Relaxed structures: amorphous SiO2/HfO2 with an oxide layer of 50% Ag and 50% Ta

Each slab has the added oxide between SiO2 below and HfO2 above. Learned potentials melted, quenched and relaxed it. DFT then relaxed only its middle, for up to 12 steps.

A slab (Ag4Hf24O108Si24Ta4), relaxed in r2SCAN:
164
Lattice="10.5 0 0 0 10.5 0 0 0 29" pbc="T T F"
O 8.519 3.264 5.329
O 7.074 5.351 5.258
O 4.987 6.878 5.418
O 9.658 9.838 5.449
O 0.181 1.954 5.597
O 0.359 4.674 5.609
O 10.15 7.222 5.62
O 5.812 2.971 5.696
O 3.707 4.437 5.732
O 2.232 6.563 5.688
O 7.643 7.976 5.698
Si 7.146 3.866 5.926
Si 6.57 6.749 5.908
Si 9.993 3.36 6.02
Si 3.713 6.039 6.08
Si 9.18 8.419 6.125
Si 0.029 0.477 6.249
Si 0.732 6.16 6.189
O 3.584 1.677 6.341
Si 4.358 3.107 6.43
O 1.559 10.446 6.457
Si 2.772 0.63 7.299
O 6.54 6.491 7.496
O 9.819 3.483 7.631
O 7.267 3.893 7.551
O 9.779 0.637 7.693
O 3.912 6.239 7.684
O 9.44 8.628 7.744
O 0.684 6.24 7.819
O 3.672 9.899 7.901
O 4.418 3.445 8
O 2.139 1.494 8.527
Si 8.556 4.02 8.506
Si 5.299 6.483 8.508
O 8.817 5.601 8.829
Si 9.726 9.904 8.77
O 5.295 7.976 9.073
Si 10.283 6.259 9.165
Si 4.247 9.19 9.226
O 0.676 10.029 9.531
Si 4.298 3.93 9.571
O 5.28 5.263 9.612
O 8.578 0.126 9.682
O 8.326 2.982 9.751
Si 1.356 0.993 9.876
O 2.934 8.591 9.935
O 10.159 7.68 9.979
O 2.804 4.304 10.129
O 0.543 5.332 10.223
O 5.077 10.169 10.209
Si 8.948 1.602 10.35
O 0.064 1.86 10.36
O 4.604 2.755 10.677
O 2.503 1.042 11.015
Si 1.883 5.198 11.11
O 2.776 6.507 11.471
Si 2.823 8.122 11.473
Si 10.365 8.099 11.563
O 8.344 1.3 11.841
Si 3.713 1.875 11.765
O 9.289 9.245 11.813
Si 5.217 9.925 11.821
O 1.357 8.614 11.979
O 4.138 8.742 12.225
O 6.739 9.664 12.306
O 4.771 0.841 12.431
O 10.037 6.795 12.441
Si 8.245 10.27 12.506
O 1.244 4.746 12.554
O 3.05 2.576 13.065
Si 0.066 5.554 13.36
Ag 8.169 2.797 13.761
O 9.273 4.723 13.853
O 8.752 10.44 13.995
O 0.507 6.15 14.818
Ag 9.295 8.205 14.796
Ta 2.675 1.989 14.899
O 4.936 5.909 14.909
O 0.856 1.429 15.065
O 3.737 0.585 15.166
Ag 5.879 0.885 15.412
O 7.803 6.698 15.39
Ag 2.712 5.689 15.614
O 7.878 1.783 15.75
Hf 9.649 0.523 15.755
O 3.466 3.324 15.937
Ta 9.377 5.33 15.893
Ta 6.171 6.053 16.156
O 10.394 3.831 16.282
O 7.557 4.486 16.326
O 0.101 9.372 16.297
O 7.843 9.639 16.486
O 5.656 7.673 17.197
O 9.808 6.461 17.351
Hf 7.739 2.752 17.501
O 9.59 1.49 17.601
O 5.329 5.018 17.654
O 2.196 2.069 17.823
O 5.735 2.354 17.817
O 2.349 7.349 17.786
O 2.316 9.842 17.947
Hf 3.899 3.345 18.04
O 2.18 4.624 17.963
Ta 7.272 8.877 18.033
O 5.6 10.014 17.969
Hf 0.628 8.554 18.073
Hf 0.559 3.284 18.215
Hf 3.947 8.662 18.248
O 9.105 4.027 18.404
O 9.174 9.185 18.55
O 7.49 7.026 18.833
O 7.638 1.737 19.339
Hf 2.234 0.75 19.427
Hf 9.215 5.788 19.369
Hf 2.214 6.019 19.41
Hf 9.333 0.539 19.467
Hf 5.728 0.913 19.451
Hf 5.742 5.867 19.47
O 3.963 1.933 19.594
O 0.436 7.081 19.556
O 4.133 7.187 19.585
O 0.446 1.849 19.711
O 4.027 4.604 19.841
O 7.26 9.818 19.848
O 0.544 4.608 19.881
O 0.627 9.833 19.852
O 3.965 9.883 19.911
O 7.37 4.779 19.981
O 2.22 0.532 21.554
O 5.725 0.529 21.554
O 9.223 0.532 21.557
O 2.22 5.783 21.556
O 5.725 5.779 21.551
O 9.226 5.78 21.551
O 5.723 3.252 21.744
O 5.724 8.501 21.747
O 9.223 8.503 21.748
O 2.224 3.253 21.751
O 9.224 3.252 21.753
O 2.223 8.505 21.753
Hf 0.474 4.369 22.04
Hf 3.974 4.367 22.035
Hf 7.474 4.367 22.034
Hf 0.472 9.619 22.04
Hf 3.974 9.617 22.036
Hf 7.474 9.619 22.038
Hf 2.223 1.781 23.14
Hf 5.723 1.781 23.137
Hf 9.223 1.781 23.143
Hf 2.222 7.031 23.141
Hf 5.724 7.029 23.137
Hf 9.223 7.03 23.137
O 0.473 0.486 23.515
O 3.973 0.484 23.509
O 7.474 0.486 23.513
O 0.471 5.736 23.514
O 3.975 5.734 23.51
O 7.474 5.735 23.507
O 0.474 2.929 23.567
O 3.974 2.926 23.562
O 7.47 2.929 23.564
O 0.47 8.179 23.565
O 3.974 8.176 23.564
O 7.472 8.177 23.564

A slab (Ag4Hf24O108Si24Ta4), relaxed in r2SCAN:
164
Lattice="10.5 0 0 0 10.5 0 0 0 29" pbc="T T F"
O 1.726 0.815 5.267
O 8.563 4.352 5.321
O 8.873 7.211 5.401
O 9.904 9.843 5.389
O 4.494 1.259 5.466
O 7.326 1.817 5.591
O 9.898 2.016 5.626
O 2.766 3.223 5.649
Si 0.227 0.651 5.93
O 5.592 3.574 5.873
O 6.58 5.995 5.93
Si 2.967 1.622 5.96
Si 8.563 2.838 6.007
Si 8.208 5.837 5.977
Si 5.797 2.002 6.134
O 1.761 5.754 6.153
Si 9.53 8.482 6.216
Si 2.728 4.519 6.602
Si 5.654 4.928 6.738
O 0.451 7.987 6.77
O 4.114 5.325 6.864
Si 1.43 6.865 7.304
O 8.553 8.902 7.429
O 0.432 0.506 7.545
O 8.64 5.703 7.548
O 2.876 1.287 7.554
O 8.455 3.114 7.62
O 5.712 1.647 7.705
O 2.737 7.598 7.935
O 2.188 3.916 8.018
O 6.353 4.644 8.184
Si 7.969 4.474 8.395
Si 1.719 0.686 8.529
O 0.811 6.047 8.556
O 6.681 10.021 8.847
Si 8.082 9.222 8.927
Si 6.085 1.022 9.156
Si 1.683 4.862 9.242
O 5.096 7.161 9.232
O 1.984 9.752 9.179
Si 3.502 7.089 9.321
O 7.559 7.778 9.523
O 1.914 1.646 9.815
O 3.013 5.609 9.799
O 4.633 0.888 9.907
O 8.234 4.32 9.95
O 9.184 9.754 9.986
O 7.11 1.907 10.1
O 0.783 4.09 10.287
Si 6.259 7.346 10.377
Si 3.317 1.462 10.633
O 3.125 8.022 10.617
Si 2.147 9.261 10.693
Si 7.872 3.09 10.975
O 6.379 6.011 11.287
O 3.562 2.771 11.449
O 5.84 8.544 11.42
O 0.775 8.909 11.362
Si 9.661 9.134 11.434
O 2.807 0.07 11.603
O 9.367 2.804 11.591
Si 0.128 3.843 11.744
O 9.068 7.634 11.665
O 6.935 3.606 12.196
O 10.187 5.282 12.333
O 1.285 3.279 12.718
O 9.402 10.078 12.687
Si 9.457 6.611 12.872
Si 5.461 8.455 12.993
Ta 6.201 5.171 13.077
O 3.989 9.104 13.303
Ta 3.096 3.069 13.373
O 4.377 4.431 13.415
Si 3.171 10.466 13.377
O 3.982 1.341 13.517
O 5.282 6.902 13.462
O 8.057 6.096 13.574
O 10.383 7.503 13.877
O 6.565 9.219 13.864
O 1.863 10.473 14.279
Hf 9.668 9.396 14.563
O 6.497 4.801 14.973
O 2.357 2.768 15.064
O 8.188 0.173 15.346
Ag 4.045 6.753 15.377
O 8.479 8.117 15.534
Ag 1.237 7.072 15.714
Ag 0.813 4.226 15.818
Hf 7.804 6.182 15.795
Ta 6.75 9.217 15.832
O 4.935 9.563 16.029
O 6.234 7.404 16.143
O 0.071 10.076 16.136
Hf 1.575 1.029 16.187
O 10.221 2.063 16.206
O 9.669 5.655 16.31
O 3.534 0.908 16.754
Ag 5.176 4.482 16.766
Ta 8.965 0.963 17.045
O 3.021 7.433 17.161
O 7.849 2.368 17.59
Hf 3.8 9.254 17.627
O 7.362 9.974 17.587
O 1.789 2.538 17.751
O 1.901 9.997 17.831
O 1.231 5.685 17.874
O 7.725 6.13 17.874
Hf 9.8 6 18.325
Hf 3.542 1.718 18.532
O 5.105 2.923 18.517
O 9.949 0.542 18.644
O 4.595 5.632 18.698
O 5.221 8.195 18.734
O 10.204 7.919 18.886
O 4.613 0.098 19.048
Hf 2.739 6.316 18.958
O 9.818 4.203 19.216
Hf 6.877 2.835 19.288
Hf 6.316 6.445 19.331
Hf 0.706 9.516 19.358
Hf 6.435 9.729 19.428
Hf 0.893 3.085 19.464
O 2.343 8.135 19.813
O 7.346 1.017 19.946
O 2.091 1.244 19.941
O 2.278 4.436 19.898
O 7.22 4.657 19.935
O 7.444 8.062 19.955
O 0.936 2.815 21.536
O 6.186 2.815 21.542
O 0.934 6.316 21.537
O 6.183 6.317 21.542
O 0.933 9.814 21.537
O 6.182 9.816 21.543
O 3.464 2.816 21.735
O 8.713 2.816 21.739
O 3.462 6.315 21.736
O 8.711 6.318 21.74
O 3.461 9.816 21.736
O 8.71 9.816 21.74
Hf 2.35 1.066 22.02
Hf 7.599 1.067 22.028
Hf 2.351 4.564 22.021
Hf 7.601 4.566 22.026
Hf 2.349 8.065 22.021
Hf 7.597 8.067 22.029
Hf 4.936 2.814 23.126
Hf 10.188 2.815 23.124
Hf 4.934 6.314 23.126
Hf 10.187 6.316 23.123
Hf 4.933 9.815 23.127
Hf 10.187 9.815 23.124
O 0.982 1.066 23.491
O 3.789 1.066 23.549
O 6.23 1.065 23.499
O 0.982 4.563 23.491
O 6.231 4.565 23.496
O 0.982 8.066 23.494
O 3.789 8.065 23.548
O 6.229 8.065 23.501
O 9.041 1.067 23.552
O 3.79 4.565 23.55
O 9.043 4.568 23.551
O 9.042 8.068 23.553

A slab (Ag4Hf24O108Si24Ta4), relaxed in r2SCAN:
164
Lattice="10.5 0 0 0 10.5 0 0 0 29" pbc="T T F"
O 9.097 1.572 5.249
O 8.231 4.339 5.338
O 7.171 6.848 5.34
O 8.261 9.441 5.395
O 0.413 10.182 5.639
Si 9.341 0.075 5.901
Si 8.939 3.014 6.041
O 5.529 4.785 6.01
Si 7.1 5.345 6.02
Si 7.196 8.347 6.027
O 5.653 8.899 6.045
O 3.192 10.084 5.99
O 5.599 0.946 6.224
O 2.897 3.779 6.463
O 10.487 3.394 6.552
Si 4.717 10.113 6.61
Si 1.708 10.411 6.622
O 1.726 1.472 7.061
O 7.702 2.66 7.065
Si 1.526 3.075 7.126
Si 4.393 4.19 7.068
Si 6.295 1.896 7.362
O 9.164 0.213 7.518
O 7.541 5.536 7.579
O 7.702 8.119 7.557
O 5.116 2.912 7.764
O 1.435 9.415 7.879
O 4.487 10.1 8.219
O 4.138 5.215 8.301
Si 7.386 6.855 8.523
O 6.744 0.899 8.553
O 1.603 3.578 8.659
Si 8.28 0.438 8.839
O 5.848 6.997 9.022
O 3.335 7.959 9.088
Si 4.845 8.484 9.134
Si 1.984 8.907 9.316
O 9.229 1.45 9.691
O 8.349 6.753 9.79
Si 4.445 4.876 9.925
O 0.838 7.916 9.912
O 7.986 9.711 9.864
Ag 3.618 1.377 10.24
Si 1.663 3.899 10.206
O 5.962 4.324 10.206
O 2.329 10.113 10.282
O 3.31 3.728 10.442
O 1.146 5.376 10.525
O 5.443 9.116 10.473
O 0.696 2.838 10.927
O 8.546 3.537 10.909
Si 9.631 2.314 11.002
O 4.116 6.071 10.957
Si 0.815 6.845 11.118
Si 6.899 9.553 11.069
Si 7.116 4.134 11.386
Si 8.289 6.905 11.414
O 6.532 0.468 11.774
O 9.859 6.886 11.856
O 7.541 8.282 11.885
O 7.45 5.624 11.988
O 2.023 7.191 12.141
O 9.687 1.463 12.376
O 6.484 3.08 12.429
Si 3.475 6.469 12.402
Ag 2.364 10.249 12.41
Si 6.045 1.588 12.898
O 4.485 7.569 13.025
O 4.486 1.58 13.315
O 3.3 5.236 13.412
O 10.157 3.815 13.588
O 1.771 1.109 13.991
Ta 0.091 2.116 14.011
O 6.915 1.149 14.186
Si 4.58 8.257 14.484
O 5.993 9.101 14.458
Ag 9.671 5.489 14.627
O 3.22 9.168 14.659
Hf 3.35 1.79 15.097
O 1.702 3.299 15.111
Si 6.417 0.015 15.205
O 1.712 6.854 15.157
Hf 2.684 4.999 15.291
O 9.608 1.488 15.396
O 4.201 3.552 15.692
O 4.685 7.138 15.665
Ag 7.123 7.141 15.66
O 4.968 0.445 15.82
O 9.294 7.072 15.922
Ta 1.763 8.581 15.89
O 0.39 9.842 16.034
O 7.653 10.277 16.202
Ta 9.322 0.313 17.076
O 3.008 1.431 17.161
O 3.183 5.397 17.308
O 3.153 8.889 17.302
O 8.297 2.129 17.395
O 0.999 7.816 17.501
O 0.477 5.186 17.586
O 8.526 5.212 17.612
O 5.73 5.316 17.6
O 0.223 1.666 17.724
Ta 9.685 6.926 17.738
O 5.806 8.783 17.681
O 5.556 1.864 17.806
Hf 4.537 3.626 17.768
Hf 4.59 7.043 17.828
O 9.103 8.859 17.769
Hf 4.568 0.047 17.888
Hf 9.674 3.525 18.045
O 8.369 0.231 18.92
Hf 1.81 1.61 18.995
O 2.989 3.452 19.011
Hf 1.883 5.305 19.04
Hf 7.122 1.875 19.092
Hf 7.129 5.301 19.125
Hf 7.341 8.905 19.071
O 3.121 7.034 19.248
O 8.307 7.066 19.189
Hf 1.872 8.741 19.154
O 3.143 10.49 19.31
O 5.902 0.022 19.546
O 8.328 3.543 19.513
O 5.783 3.632 19.535
O 5.819 6.993 19.535
O 0.655 10.37 19.526
O 0.567 3.489 19.552
O 0.498 6.949 19.599
O 1.738 1.748 21.202
O 6.99 1.756 21.209
O 6.991 5.246 21.209
O 1.741 5.252 21.203
O 1.74 8.75 21.207
O 6.99 8.75 21.208
O 4.463 1.752 21.398
O 9.711 1.75 21.398
O 4.463 5.249 21.401
O 9.713 5.252 21.4
O 4.464 8.75 21.402
O 9.711 8.751 21.401
Hf 0.328 0.001 21.688
Hf 5.577 0.002 21.689
Hf 0.327 3.501 21.684
Hf 5.58 3.501 21.694
Hf 0.328 7.002 21.69
Hf 5.577 6.999 21.691
Hf 2.991 1.749 22.787
Hf 8.243 1.75 22.792
Hf 2.991 5.248 22.79
Hf 8.243 5.249 22.793
Hf 2.992 8.749 22.791
Hf 8.242 8.75 22.792
O 1.697 0.004 23.162
O 4.138 0 23.213
O 6.947 0.004 23.162
O 9.389 0.001 23.216
O 1.697 3.501 23.157
O 4.138 3.498 23.216
O 6.948 3.503 23.172
O 9.391 3.499 23.213
O 1.697 7.001 23.165
O 4.139 6.999 23.216
O 6.948 7.002 23.164
O 9.389 7 23.215

A slab (Ag4Hf24O108Si24Ta4), relaxed in r2SCAN:
164
Lattice="10.5 0 0 0 10.5 0 0 0 29" pbc="T T F"
O 8.393 4.509 5.068
O 8.244 7.063 5.058
O 7.973 9.884 5.143
O 0.347 5.81 5.279
O 7.394 2.097 5.41
O 5.726 4.216 5.543
O 3.001 4.612 5.572
Si 9.213 5.822 5.594
O 9.852 1.128 5.746
Si 7.237 3.66 5.847
Si 8.248 0.815 5.919
Si 8.273 8.459 5.899
O 0.649 3.451 5.99
Si 1.443 4.853 6.082
O 4.195 2.248 6.179
Si 4.308 3.884 6.266
O 9.821 8.393 6.336
Si 0.405 1.994 6.626
O 1.873 1.411 6.877
O 1.326 9.439 7.146
O 9.158 5.789 7.221
Si 3.43 1.327 7.267
O 7.431 8.527 7.315
O 3.8 10.243 7.371
O 7.784 0.582 7.472
O 7.485 3.846 7.459
O 1.698 5.361 7.613
Si 0.031 8.687 7.739
O 4.382 4.26 7.87
O 3.086 7.684 7.933
O 10.147 2.132 8.022
Si 2.68 9.255 7.994
Si 8.338 4.94 8.317
Si 7.905 9.722 8.353
Si 1.965 6.646 8.552
O 0.535 7.417 8.609
O 3.798 1.893 8.739
O 9.495 9.501 8.683
O 7.547 5.994 9.243
Si 10.336 3.016 9.319
O 1.337 3.582 9.295
O 9.28 4.208 9.372
Si 4.704 4.376 9.435
O 2.648 9.982 9.493
O 7.198 9.798 9.784
O 5.04 5.939 9.855
O 6.185 3.86 9.979
O 2.153 5.981 10.039
Si 3.279 0.913 10.075
Si 6.53 5.502 10.399
Ag 6.985 1.782 10.536
O 3.6 3.87 10.487
Si 2.08 4.405 10.479
O 10.112 2.174 10.651
O 4.632 0.8 10.972
O 2.111 1.489 11.042
Si 7.651 9.377 11.354
O 8.124 7.884 11.644
Si 0.847 2.263 11.722
O 8.876 10.407 11.699
O 1.333 3.857 11.828
O 6.843 5.639 11.927
O 6.194 9.551 12.061
Si 4.985 0.081 12.448
O 0.132 1.634 13.005
O 3.597 9.993 12.982
Si 9.801 0.159 13.084
Ag 4.339 6.529 13.236
Ta 7.691 6.875 13.315
O 0.566 9.692 13.296
O 5.799 1.121 13.414
O 2.214 7.29 13.522
O 8.562 0.333 14.11
O 6.195 7.547 14.092
O 8.245 5.392 14.287
O 8.897 8.008 14.277
Ta 2.275 9.148 14.33
O 0.391 4.249 14.788
O 3.28 4.989 14.754
Hf 1.416 6.04 14.922
Ta 7.033 1.243 14.956
O 8.264 2.619 15.292
O 3.929 8.708 15.254
Ag 1.085 2.143 15.364
O 0.929 8.053 15.455
Ag 3.757 1.264 15.662
O 1.96 10.481 15.664
O 5.74 2.444 15.752
Hf 9.197 4.341 15.786
Hf 5.663 8.189 16.076
Ta 9.494 8.242 16.094
Si 3.82 5.399 16.225
O 6.642 10.345 16.205
O 10.145 6.191 16.336
O 5.124 6.32 16.286
O 9.866 10.005 16.424
O 2.436 6.176 16.679
O 7.744 7.806 16.949
O 4.095 4.258 17.358
O 10.016 3.428 17.514
O 7.418 4.482 17.618
Hf 5.887 3.136 17.668
O 4.705 1.291 17.844
O 1.49 1.666 17.795
O 5.151 8.8 17.899
Hf 0.931 10.048 17.904
O 2.137 8.303 17.954
O 10.087 8.18 18.095
Hf 0.919 6.62 18.192
Hf 6.362 0.08 18.446
O 1.526 4.621 18.369
O 7.242 1.942 18.549
Si 0.953 3.047 18.578
Hf 8.749 3.957 19.099
Hf 8.259 7.689 19.123
O 9.476 5.884 19.158
O 7.765 9.556 19.248
Hf 3.399 4.718 19.348
Hf 3.679 8.443 19.289
Hf 3.458 1.334 19.389
O 2.487 10.173 19.38
O 4.354 6.503 19.481
O 10.398 10.428 19.48
O 4.884 3.224 19.582
O 2.296 2.911 19.727
O 10.352 2.869 19.782
O 1.585 6.811 20.044
O 4.989 10.149 19.975
O 7.017 7.258 20.709
O 9.351 8.21 20.919
O 8.705 4.179 21.131
O 3.673 4.707 21.308
O 6.304 1.325 21.417
O 9.011 1.43 21.446
O 6.202 4.772 21.427
O 3.741 8.177 21.432
Hf 10.098 10.237 21.382
O 3.691 1.327 21.468
Hf 0.25 6.796 21.634
O 0.919 4.8 21.651
Hf 5.181 3.053 21.804
Hf 5.287 6.587 21.834
Hf 10.349 2.998 21.911
O 0.991 1.141 21.975
Hf 5.088 10.266 22.146
O 1.013 8.744 22.181
Hf 7.862 8.008 22.505
O 5.886 8.535 22.635
Hf 7.773 4.7 22.829
O 9.166 6.433 22.841
O 8.601 9.908 22.944
Hf 7.641 1.387 22.982
Hf 2.467 4.803 22.953
Hf 2.567 1.523 23.114
Hf 2.707 8.149 23.09
O 3.814 3.124 23.344
O 6.535 3.139 23.312
O 6.736 6.374 23.331
O 3.892 6.415 23.353
O 1.438 6.558 23.395
O 1.336 3.132 23.516
O 9.01 3.057 23.463
O 3.268 10.104 23.539
O 6.025 0.444 23.721

A slab (Ag4Hf24O108Si24Ta4), relaxed in r2SCAN:
164
Lattice="10.5 0 0 0 10.5 0 0 0 29" pbc="T T F"
O 4.413 2.258 5.125
O 3.94 5.146 5.175
O 2.058 3.404 5.314
O 4.41 7.723 5.429
O 5.436 10.142 5.516
O 2.868 0.084 5.585
O 1.858 6.798 5.584
O 9.622 7.086 5.633
Si 3.628 3.621 5.659
O 0.536 1.276 5.822
O 7.02 7.79 5.791
Si 4.308 0.776 5.873
Si 3.434 6.524 5.911
O 0.703 9.109 6.003
Si 5.616 8.594 6.08
Si 0.883 2.815 6.243
O 10.113 3.799 6.154
O 7.891 5.193 6.263
Si 0.564 7.515 6.261
Si 1.424 10.497 6.322
Si 8.194 6.815 6.384
Si 8.693 3.921 6.928
O 8.135 2.381 6.975
O 3.928 3.719 7.248
O 4.317 1.161 7.465
O 3.536 6.479 7.521
O 5.439 8.671 7.697
O 1.507 2.741 7.759
O 1.609 0.13 7.944
O 0.491 7.145 7.857
O 6.822 0.281 7.993
O 8.406 7.182 7.965
Si 4.563 2.6 8.202
Si 7.302 1.797 8.259
O 6.127 2.892 8.3
O 8.848 4.271 8.488
Si 1.221 1.483 8.746
Si 6.03 9.64 8.847
O 10.132 1.559 8.932
Si 9.74 7.282 8.903
Si 3.656 6.544 9.119
O 5.238 6.552 9.593
O 9.838 8.75 9.583
O 4.076 2.681 9.7
O 7.823 1.722 9.806
O 2.794 7.757 9.818
O 7.072 8.885 9.824
O 4.833 10.159 9.825
O 3.032 5.25 9.883
Si 8.836 4.689 10.038
O 9.692 6.098 10.046
O 1.86 1.553 10.225
Si 9.349 1.805 10.319
O 7.312 4.997 10.523
O 9.486 3.38 10.836
Si 3.16 2.229 10.922
Si 6.051 5.955 10.884
Si 9.989 9.365 11.081
O 9.851 0.517 11.213
Si 2.397 8.015 11.388
Si 7.123 8.724 11.44
Si 3.304 5.072 11.485
O 0.934 8.736 11.547
Si 4.608 10.179 11.456
O 3.949 1.127 11.793
O 2.777 3.56 11.767
O 4.916 5.177 11.766
O 6.654 7.191 11.771
O 8.665 8.885 11.906
O 3.547 9.03 11.917
O 6.091 9.825 12.035
O 2.634 6.493 12.155
O 9.529 7.182 13.976
O 1.887 8.263 14.135
O 4.519 0.056 14.226
O 2.941 4.622 14.159
O 7.348 5.089 14.273
O 6.822 8.427 14.354
Ta 7.886 6.864 14.557
Hf 2.881 6.642 14.668
Hf 2.928 9.723 15.037
Ag 5.912 3.648 15.243
Ag 10.306 8.839 15.227
O 4.155 8.071 15.3
Ag 8.772 3.862 15.427
Hf 5.834 9.751 15.454
O 7.135 0.847 15.664
Ta 2.77 3.891 15.897
O 1.19 2.897 15.994
O 1.525 5.959 16.004
O 1.281 10.49 15.958
O 4.06 2.592 16.171
O 4.123 5.553 16.192
O 8.06 7.012 16.403
O 9.2 2.199 16.671
O 4.073 10.105 16.722
Hf 0.562 1.364 17.198
Ta 7.79 1.113 17.423
O 6.597 9.856 17.529
O 9.431 10.46 17.663
O 6.087 2.044 17.848
O 6.177 4.845 17.816
O 2.636 4.436 17.884
O 9.512 5.175 17.903
Hf 0.956 6.119 17.935
Hf 4.302 1.119 17.97
Ta 4.343 6.029 18.037
O 2.41 1.589 18.18
Hf 7.67 6.284 18.166
O 2.81 7.063 18.283
O 5.668 7.383 18.283
O 0.076 7.815 18.253
O 0.439 2.579 18.977
O 8.038 2.599 19.006
Ag 2.547 9.103 19.115
O 7.99 7.884 19.309
Hf 6.288 9.092 19.344
Hf 9.66 9.268 19.283
Hf 6.164 3.517 19.366
Hf 9.526 3.858 19.444
O 4.299 2.682 19.471
Hf 2.349 3.219 19.515
O 4.614 10.332 19.591
O 4.475 5.183 19.741
O 7.825 10.42 19.718
O 0.911 4.994 19.752
O 7.764 5.028 19.831
O 0.741 10.334 19.753
O 2.601 1.656 21.357
O 6.102 1.654 21.355
O 9.603 1.654 21.355
O 2.601 6.907 21.364
O 6.1 6.905 21.359
O 9.606 6.904 21.362
O 2.603 4.381 21.557
O 6.102 4.38 21.555
O 9.605 4.379 21.555
O 2.604 9.629 21.554
O 6.104 9.628 21.552
O 9.607 9.627 21.554
Hf 0.855 0.243 21.841
Hf 4.354 0.243 21.84
Hf 7.856 0.242 21.839
Hf 0.854 5.495 21.849
Hf 4.353 5.495 21.847
Hf 7.854 5.492 21.846
Hf 2.603 2.907 22.943
Hf 6.103 2.905 22.941
Hf 9.604 2.905 22.941
Hf 2.604 8.159 22.947
Hf 6.104 8.158 22.943
Hf 9.606 8.157 22.945
O 0.851 1.611 23.314
O 4.356 1.612 23.31
O 7.853 1.613 23.308
O 0.852 6.862 23.323
O 4.359 6.864 23.319
O 7.851 6.864 23.314
O 0.853 4.052 23.371
O 4.352 4.053 23.37
O 7.853 4.053 23.368
O 0.856 9.304 23.37
O 4.353 9.306 23.367
O 7.855 9.305 23.366

A slab (Ag4Hf24O108Si24Ta4), relaxed in r2SCAN:
164
Lattice="10.5 0 0 0 10.5 0 0 0 29" pbc="T T F"
O 0.461 9.756 5.187
O 0.655 1.933 5.292
O 9.621 7.134 5.382
O 3.019 0.403 5.62
O 9.746 4.379 5.686
Si 1.363 0.512 5.796
Si 9.87 8.713 5.88
O 8.379 9.39 5.87
Si 10.28 2.947 6.277
Si 9.252 5.818 6.33
O 5.738 10.232 6.299
O 7.651 5.815 6.735
O 3.642 8.702 6.738
Si 4.124 10.233 6.677
O 8.962 2.128 6.815
O 4.944 6.432 6.813
Si 7.14 9.61 6.927
O 2.16 6.698 7.276
O 0.056 8.493 7.333
O 1.25 0.537 7.413
Si 3.674 7.267 7.448
Si 6.43 6.566 7.528
O 0.745 3.134 7.592
O 6.796 8.162 7.591
O 10.139 5.967 7.686
Si 0.728 7.141 7.929
O 7.773 0.113 8.041
O 4.055 0.388 8.17
Si 8.644 1.46 8.267
Si 0.999 1.764 8.449
Ag 6.023 3.736 8.803
O 6.143 5.999 9.049
O 3.961 7.389 9.043
O 10.071 1.27 9.057
O 2.361 2.035 9.249
O 8.012 2.627 9.232
Si 3.685 1.143 9.538
O 0.867 7.383 9.505
O 4.925 2.111 10.011
Si 4.749 6.346 10.029
O 3.775 5.086 10.408
O 3.415 0.14 10.744
Si 8.221 2.411 10.895
O 7.935 0.835 11
Si 0.534 7.889 11.008
O 1.02 1.021 11.315
O 6.881 3.192 11.446
O 5.297 6.872 11.403
O 9.656 8.686 11.398
O 1.768 8.844 11.404
O 6.461 9.113 11.36
O 9.649 2.864 11.518
O 1.742 3.634 11.511
Si 5.436 2.418 11.598
Si 2.127 10.376 11.707
Si 3.145 4.426 11.832
Si 0.693 2.477 12
O 0.147 6.63 11.994
O 7.868 6.883 11.966
Si 6.971 10.491 12.019
Si 6.467 7.687 12.193
O 5.685 0.999 12.303
O 4.277 3.3 12.259
Si 9.284 7.467 12.513
O 2.967 5.5 12.993
O 2.462 0.149 13.252
O 7.783 10.165 13.313
O 0.922 2.247 13.595
O 6.19 7.838 13.729
O 10.456 10.396 14.042
O 9.248 7.744 14.077
Si 1.302 0.743 14.318
Ag 4.277 0.256 14.822
Ta 2.942 6.269 14.818
Ta 8.723 0.238 14.928
O 7.485 1.821 14.923
O 3.575 8.093 14.852
O 1.239 7.227 15.085
Ag 0.151 3.43 15.526
O 4.716 5.901 15.469
Hf 5.417 7.995 15.558
O 2.072 0.834 15.7
Ag 3.643 2.837 15.726
O 9.611 5.514 15.721
Ta 10.018 7.295 15.852
O 2.232 4.975 15.971
O 5.925 9.912 15.984
O 9.68 1.292 16.091
O 8.6 9.43 16.208
Si 7.233 2.589 16.334
O 5.947 3.557 16.301
O 8.391 3.388 17.141
O 6.193 7.219 17.21
O 8.843 7.234 17.386
O 7.144 1.36 17.533
O 0.493 9.219 17.464
Hf 5.468 5.239 17.589
O 0.67 6.524 17.64
O 3.899 9.223 17.632
O 3.926 1.268 17.701
O 3.652 6.488 17.75
O 0.573 4.009 17.776
O 3.728 4.019 17.763
Hf 9.434 0.037 17.887
Hf 9.282 5.175 17.89
Hf 5.527 10.494 17.942
O 0.583 1.176 18.045
Hf 2.217 10.431 18.011
Ta 2.171 5.158 18.143
O 7.366 5.39 18.348
Hf 7.41 7.438 19.03
O 5.731 3.68 19.16
Hf 3.992 7.844 19.207
Hf 0.319 7.878 19.18
O 5.927 8.96 19.169
O 9.02 9.011 19.189
Hf 3.984 2.592 19.278
Hf 0.44 2.661 19.336
Hf 7.509 2.725 19.281
O 2.129 8.939 19.416
O 9.223 3.783 19.547
O 9.063 1.234 19.58
O 2.192 3.771 19.605
O 2.34 1.162 19.712
O 5.664 1.195 19.687
O 2.116 6.385 19.692
O 9.315 6.437 19.695
O 5.527 6.451 19.658
O 0.43 2.331 21.343
O 3.927 2.332 21.34
O 7.429 2.333 21.341
O 0.433 7.584 21.336
O 3.931 7.583 21.338
O 7.433 7.584 21.337
O 0.427 5.056 21.537
O 3.931 5.056 21.536
O 7.428 5.056 21.535
O 0.43 10.304 21.537
O 3.929 10.305 21.533
O 7.432 10.308 21.535
Hf 2.179 0.919 21.825
Hf 5.681 0.92 21.822
Hf 9.181 0.921 21.826
Hf 2.179 6.169 21.821
Hf 5.68 6.171 21.822
Hf 9.177 6.169 21.823
Hf 0.428 3.583 22.927
Hf 3.929 3.583 22.925
Hf 7.427 3.583 22.925
Hf 0.43 8.831 22.924
Hf 3.929 8.834 22.923
Hf 7.431 8.834 22.923
O 2.18 2.288 23.297
O 5.679 2.287 23.295
O 9.181 2.289 23.298
O 2.179 4.729 23.348
O 5.679 4.729 23.349
O 2.179 7.538 23.292
O 5.682 7.539 23.293
O 9.18 7.538 23.294
O 5.679 9.979 23.347
O 9.176 4.729 23.351
O 2.18 9.979 23.35
O 9.179 9.98 23.352
